Relaxed structures from a DFT study of 4H-SiC (P63mc) with As on 2.78% of the C sites (1.3×10²¹ cm⁻³); periodic array of neutral dopants, site beside 4 Si (hexagonal), at the undoped r2SCAN lattice

They can include metastable forms, forms that only their symmetry keeps from distorting, and reference structures, such as a clean host or a free molecule. Many lattices were held, and may come from another functional.

A doped cell (1 As, 35 C and 36 Si atoms), relaxed in r2SCAN on the undoped crystal's lattice:
72
Lattice="9.2335 0 0 -4.6167 7.9964 0 0 0 10.0772" pbc="T T T"
Si 4.617 2.665 0.012
Si 0 5.331 0
As 0 0 1.856
C 3.117 0.006 1.885
C 6.117 0.006 1.885
C 1.564 2.696 1.885
C 4.617 2.665 1.899
C 7.67 2.696 1.885
C 0 5.331 1.887
C 3.064 5.294 1.885
C 6.17 5.294 1.885
Si 3.083 1.78 2.532
Si 6.15 1.78 2.532
Si -1.54 4.442 2.517
Si 1.54 4.442 2.517
Si 4.617 4.436 2.532
Si 0 7.109 2.517
Si 0 2.047 2.622
Si -2.844 6.973 2.622
Si 2.844 6.973 2.622
C 3.076 1.776 4.423
C 6.158 1.776 4.423
C -1.538 4.443 4.41
C 1.538 4.443 4.41
C 4.617 4.445 4.423
C 0 7.107 4.41
C 0 1.813 4.465
C -3.047 7.09 4.465
C 3.047 7.09 4.465
Si 0 0 5.027
Si 4.617 2.665 5.047
Si 0 5.331 5.039
Si 3.098 0.003 5.061
Si 6.136 0.003 5.061
Si 1.552 2.681 5.061
Si 7.682 2.681 5.061
Si 3.071 5.312 5.061
Si 6.163 5.312 5.061
C 0 0 6.92
C -1.545 2.68 6.929
C 1.545 2.68 6.929
C 4.617 2.665 6.934
C -3.069 5.319 6.929
C 0 5.331 6.926
C 3.069 5.319 6.929
C -1.524 7.994 6.929
C 1.524 7.994 6.929
Si 1.565 0.903 7.513
Si 7.669 0.903 7.513
Si 4.617 6.19 7.513
Si 4.617 0.893 7.569
Si 0 3.557 7.558
Si 3.082 3.552 7.569
Si 6.152 3.552 7.569
Si -1.536 6.218 7.558
Si 1.536 6.218 7.558
C 1.572 0.907 9.392
C 7.662 0.907 9.392
C 4.617 6.182 9.392
C 4.617 0.891 9.458
C 0 3.554 9.452
C 3.08 3.553 9.458
C 6.153 3.553 9.458
C -1.538 6.219 9.452
C 1.538 6.219 9.452
Si 0 0 9.736
Si -1.54 2.671 10.069
Si 1.54 2.671 10.069
Si -3.073 5.328 10.069
Si 3.073 5.328 10.069
Si -1.534 7.994 10.069
Si 1.534 7.994 10.069

A doped cell (1 As, 35 C and 36 Si atoms), relaxed in r2SCAN on the undoped crystal's lattice:
72
Lattice="9.2335 0 0 -4.6167 7.9964 0 0 0 10.0772" pbc="T T T"
Si 3.078 0.001 0.006
Si 1.539 2.666 0.006
Si 4.616 2.666 0.005
C 0.031 0.018 1.824
C 6.124 0.018 1.825
C 3.078 5.296 1.824
C 3.078 0.002 1.887
C -1.539 2.665 1.892
C 1.54 2.665 1.887
C 4.615 2.665 1.887
C -3.079 5.332 1.892
C 0.001 5.332 1.892
Si 3.078 7.108 2.205
Si 0.004 1.78 2.507
Si 3.078 1.777 2.516
Si 6.151 1.78 2.507
Si -1.539 4.443 2.522
Si 1.539 4.438 2.507
Si 4.616 4.438 2.507
Si -3.074 7.111 2.507
Si -0.004 7.111 2.507
C 0.018 1.813 4.408
C 3.078 1.778 4.412
C 6.138 1.814 4.408
C -1.539 4.443 4.413
C 1.517 4.41 4.408
C 4.639 4.41 4.408
C -3.038 7.106 4.408
C -0.04 7.106 4.408
As 3.078 7.108 4.407
Si 3.078 0.003 5.042
Si -1.539 2.672 5.043
Si 1.541 2.665 5.042
Si 4.614 2.665 5.042
Si -3.072 5.328 5.043
Si -0.006 5.328 5.043
Si 0.239 0.139 5.148
Si 5.916 0.139 5.148
Si 3.078 5.055 5.148
C 3.077 0 6.93
C -1.539 2.669 6.924
C 1.539 2.666 6.93
C 4.617 2.666 6.93
C -3.076 5.33 6.924
C -0.003 5.33 6.924
C 0.028 0.017 6.982
C 6.126 0.017 6.982
C 3.078 5.298 6.982
Si 1.564 0.903 7.585
Si 4.591 0.904 7.585
Si 7.694 0.902 7.559
Si 3.078 3.526 7.585
Si 0.001 3.554 7.559
Si 6.155 3.554 7.559
Si -1.539 6.221 7.559
Si 1.528 6.214 7.559
Si 4.628 6.214 7.559
C 7.694 0.894 9.443
C 1.534 6.218 9.443
C 4.62 6.218 9.443
C 1.558 0.9 9.454
C 4.597 0.9 9.453
C 3.078 3.532 9.453
C 0.001 3.554 9.454
C 6.154 3.554 9.454
C -1.539 6.221 9.454
Si 0.021 0.013 10.029
Si 6.134 0.013 10.029
Si 3.078 5.307 10.029
Si -1.539 2.667 10.076
Si -3.077 5.331 10.076
Si -0.001 5.331 10.076
